Relaxed structures from a DFT study of the aqueous cleavage of the Si-Si bond of SiH(OSiH3)(SiH3)-SiH3 (a cluster model of silicon's native oxide) by water; 3 further explicit waters

They can include metastable forms and fragments. Learned potentials proposed many of the starting structures.

The reactants' complex (18 H, 5 O and 4 Si atoms, singlet), relaxed in B3LYP-D4 in a continuum of water:
27
pbc="F F F"
Si 1.55 2.708 1.806
O 1.243 1.354 0.896
Si 2.078 0.4 -0.201
Si 2.637 -1.637 0.83
Si 0.762 0.096 -2.124
O -2.885 1.053 -0.949
O -1.425 0.393 1.302
O -1.687 -2.254 0.692
O -3.229 -1.627 -1.494
H 2.123 3.767 0.942
H 2.509 2.378 2.887
H 0.261 3.149 2.382
H 3.327 1.124 -0.573
H 3.456 -2.455 -0.103
H 3.412 -1.403 2.077
H 1.404 -2.395 1.17
H -0.372 -0.821 -1.855
H 0.229 1.399 -2.604
H 1.615 -0.499 -3.187
H -3.751 1.447 -0.768
H -3.076 0.119 -1.216
H -1.934 0.728 0.525
H -0.518 0.733 1.181
H -1.506 -1.317 0.961
H -0.816 -2.629 0.491
H -2.646 -1.945 -0.76
H -2.76 -1.867 -2.308

The products' complex (18 H, 5 O and 4 Si atoms, singlet), relaxed in B3LYP-D4 in a continuum of water:
27
pbc="F F F"
Si 0.399 2.962 1.156
O -0.41 1.807 0.304
Si -1.766 0.882 0.193
Si -2.491 0.897 -2.041
Si 2.191 0.361 -1.24
O -1.463 -0.651 0.716
O 1.606 -3.017 0.721
O 0.604 -1.168 2.51
O -0.54 -2.535 -0.896
H 0.764 4.066 0.237
H -0.471 3.481 2.24
H 1.626 2.375 1.74
H -2.767 1.441 1.135
H -3.815 0.228 -2.157
H -2.628 2.298 -2.521
H -1.526 0.186 -2.92
H 3.381 -0.242 -1.892
H 2.279 1.838 -1.352
H 2.166 -0.032 0.186
H -1.139 -1.343 0.064
H 0.97 -0.12 -1.925
H 1.311 -2.412 1.446
H 1.602 -3.904 1.111
H -0.186 -0.931 1.971
H 0.247 -1.538 3.331
H -0.221 -2.152 -1.728
H 0.279 -2.778 -0.391

An intermediate (18 H, 5 O and 4 Si atoms, singlet), relaxed in B3LYP-D4 in a continuum of water:
27
pbc="F F F"
Si -0.632 2.538 -0.375
O 0.016 1.051 -0.625
Si -0.593 -0.623 -0.461
Si -2.809 -0.254 -1.18
Si 0.811 -1.547 -2.099
O -0.03 -2.55 2.872
O -0.048 -0.485 1.273
O 1.857 1.03 2.129
O 2.759 1.118 -0.439
H -1.919 2.432 0.364
H -0.885 3.227 -1.666
H 0.309 3.367 0.422
H -1.038 -2.041 -0.013
H -3.76 -0.225 -0.03
H -3.198 -1.428 -2.015
H -3.082 0.974 -1.984
H 1.34 -0.612 -3.134
H 1.998 -2.205 -1.476
H 0.063 -2.623 -2.813
H -0.926 -2.812 3.141
H -0.066 -1.306 1.86
H 1.563 1.907 2.423
H 0.663 0.168 1.608
H 0.338 -3.339 2.442
H 2.344 1.187 1.281
H 3.13 1.916 -0.845
H 1.797 1.136 -0.658

An intermediate (18 H, 5 O and 4 Si atoms, singlet), relaxed in B3LYP-D4 in a continuum of water:
27
pbc="F F F"
Si -0.379 -2.489 1.877
O -0.285 -1.554 0.543
Si 0.86 -0.197 -0.094
Si 2.877 -1.277 0.455
Si -0.104 1.317 1.438
O -2.53 -0.772 -0.663
O -2.228 1.219 -2.192
O -0.085 2.458 -2.201
O 1.795 1.183 -0.943
H 0.028 -3.892 1.59
H -1.782 -2.518 2.376
H 0.489 -1.985 2.976
H 0.272 -0.459 -1.431
H 3.619 -1.647 -0.786
H 2.737 -2.525 1.258
H 3.775 -0.365 1.222
H 0.818 2.432 1.807
H -0.545 0.678 2.711
H -1.317 1.962 0.856
H -3.167 -0.556 0.035
H -1.716 -1.114 -0.191
H -2.299 0.405 -1.538
H -2.363 0.884 -3.096
H -1.275 1.727 -2.159
H 0.691 2.013 -1.712
H 2.328 1.75 -0.365
H -0.214 3.319 -1.773

An intermediate (18 H, 5 O and 4 Si atoms, singlet), relaxed in B3LYP-D4 in a continuum of water:
27
pbc="F F F"
Si 0.842 1.011 -1.821
O 1.295 1.352 -0.273
Si 0.772 1.371 1.292
Si -0.724 3.166 1.563
Si -2.894 -0.131 0.463
O -0.784 -2.605 -1.274
O 0.914 -2.261 0.62
O 0.047 -0.073 1.663
O 3.274 -1.783 -0.304
H 1.201 2.162 -2.681
H 1.567 -0.197 -2.284
H -0.619 0.768 -1.887
H 1.981 1.471 2.14
H 0.045 4.42 1.799
H -1.634 2.955 2.719
H -1.537 3.355 0.333
H -2.979 -1.079 -0.739
H -3.47 1.094 -0.227
H -4.156 -0.608 1.166
H -0.447 -2.325 -2.141
H -1.54 -2.009 -1.09
H 0.61 -1.4 1.084
H 0.264 -2.408 -0.162
H -0.962 -0.117 1.353
H 3.236 -1.473 -1.224
H 1.846 -2.093 0.236
H 3.851 -2.564 -0.324
